Relaxed crystal structures

KBiS2 (C2/c), relaxed in r2SCAN+rVV10:
{"group": "C2/c", "cell": {"a": 8.698, "b": 8.843, "c": 7.134, "beta": 122.46}, "sites": [["Bi", "4e", 0, 0.0918, 0.25], ["K", "4e", 0, 0.6299, 0.25], ["S", "8f", 0.7869, 0.905, 0.2773]]}

CsBiSe2 (P21/c), relaxed in r2SCAN+rVV10:
{"group": "P2_1/c", "cell": {"a": 7.882, "b": 9.944, "c": 7.592, "beta": 101.5}, "sites": [["Bi", "4e", 0.0828, 0.1662, 0.1449], ["Cs", "4e", 0.3595, 0.9376, 0.7167], ["Se", "4e", 0.3198, 0.2493, 0.9632], ["Se", "4e", 0.1764, 0.9064, 0.2015]]}

KBiS2 (P21/c), relaxed in r2SCAN+rVV10:
{"group": "P2_1/c", "cell": {"a": 9.757, "b": 6.089, "c": 8.137, "beta": 114.58}, "sites": [["Bi", "4e", 0.1281, 0.2266, 0.1861], ["K", "4e", 0.3854, 0.7506, 0.5722], ["S", "4e", 0.3341, 0.2491, 1.0379], ["S", "4e", 0.1124, 0.7979, 0.187]]}

RbBiS2 (P21/c), relaxed in r2SCAN+rVV10:
{"group": "P2_1/c", "cell": {"a": 10.017, "b": 6.339, "c": 7.771, "beta": 111.43}, "sites": [["Bi", "4e", 0.1268, 0.2422, 0.1355], ["Rb", "4e", 0.3793, 0.8092, 0.6244], ["S", "4e", 0.328, 0.185, -0.0207], ["S", "4e", 0.1042, 0.8597, 0.2209]]}

KBiS2 (P4122), relaxed in r2SCAN+rVV10:
{"group": "P4_122", "cell": {"a": 6.176, "c": 12.048}, "sites": [["Bi", "4c", 0.2026, 0.2026, 0.375], ["K", "4c", 0.7307, 0.7307, 0.375], ["S", "8d", 0.7874, 0.2279, 0.3886]]}

RbBiS2 (P21/c), relaxed in r2SCAN+rVV10:
{"group": "P2_1/c", "cell": {"a": 7.636, "b": 9.223, "c": 7.313, "beta": 103.41}, "sites": [["Bi", "4e", 0.0869, 0.168, 0.1451], ["Rb", "4e", 0.3751, 0.9376, 0.7046], ["S", "4e", 0.3231, 0.2397, 0.9645], ["S", "4e", 0.1782, 0.9025, 0.2106]]}
